Relaxed surfaces of Ti5SiSb2 (I4/mcm)

Miller indices refer to the conventional cell with roughly a = 10.4 Å, c = 5.1 Å. A slab's termination, or an adsorbate's site, needn't be the most stable one. Unless it was free, the lattice is the bulk crystal's, which may come from another functional.

A (100) slab with H added as an adsorbate (HSb8Si4Ti20), relaxed in RPBE with the first 20 atoms held:
33
Lattice="5.162 0 0 0 10.5257 0 0 0 24.3518" pbc="T T F"
Ti 0 0.66 6.41
Sb 0 3.397 6.444
Sb 2.581 7.129 6.444
Ti 2.581 9.866 6.41
Ti 2.581 2.067 7.456
Ti 0 8.458 7.456
Ti 1.291 5.263 8.134
Ti 3.872 5.263 8.134
Si 1.291 0 8.507
Si 3.872 0 8.507
Ti 0 2.208 9.136
Ti 2.581 8.317 9.136
Sb 2.581 3.542 9.906
Sb 0 6.984 9.906
Ti 2.581 0.804 10.655
Ti 0 9.722 10.655
Ti 0 4.459 11.197
Ti 2.581 6.067 11.197
Sb 0 1.721 11.946
Sb 2.581 8.805 11.946
Ti 2.591 3.054 12.718
Ti 0 7.47 12.729
Si 1.292 5.251 13.314
Si 3.866 5.268 13.352
Ti 3.863 0.017 13.687
Ti 1.276 10.524 13.718
Ti 0.014 3.194 14.385
Ti 2.544 7.3 14.451
Sb 2.585 1.867 15.404
Ti 2.563 4.592 15.429
Ti 0.037 5.974 15.402
Sb 5.087 8.708 15.408
H 1.939 6.303 16.065

A (100) slab with H added as an adsorbate (HSb8Si4Ti20), relaxed in RPBE with the first 20 atoms held:
33
Lattice="5.162 0 0 0 10.5257 0 0 0 24.3518" pbc="T T F"
Ti 0 0.66 6.41
Sb 0 3.397 6.444
Sb 2.581 7.129 6.444
Ti 2.581 9.866 6.41
Ti 2.581 2.067 7.456
Ti 0 8.458 7.456
Ti 1.291 5.263 8.134
Ti 3.872 5.263 8.134
Si 1.291 0 8.507
Si 3.872 0 8.507
Ti 0 2.208 9.136
Ti 2.581 8.317 9.136
Sb 2.581 3.542 9.906
Sb 0 6.984 9.906
Ti 2.581 0.804 10.655
Ti 0 9.722 10.655
Ti 0 4.459 11.197
Ti 2.581 6.067 11.197
Sb 0 1.721 11.946
Sb 2.581 8.805 11.946
Ti 2.581 3.059 12.72
Ti 0 7.473 12.726
Si 1.288 5.262 13.335
Si 3.874 5.262 13.335
Ti 1.288 0.004 13.701
Ti 3.874 0.004 13.701
Ti 0 3.196 14.391
Ti 2.581 7.293 14.45
Sb 2.581 1.857 15.403
Ti 2.581 4.581 15.412
Ti 0 5.969 15.419
Sb 0 8.707 15.406
H 2.581 6.337 16.132
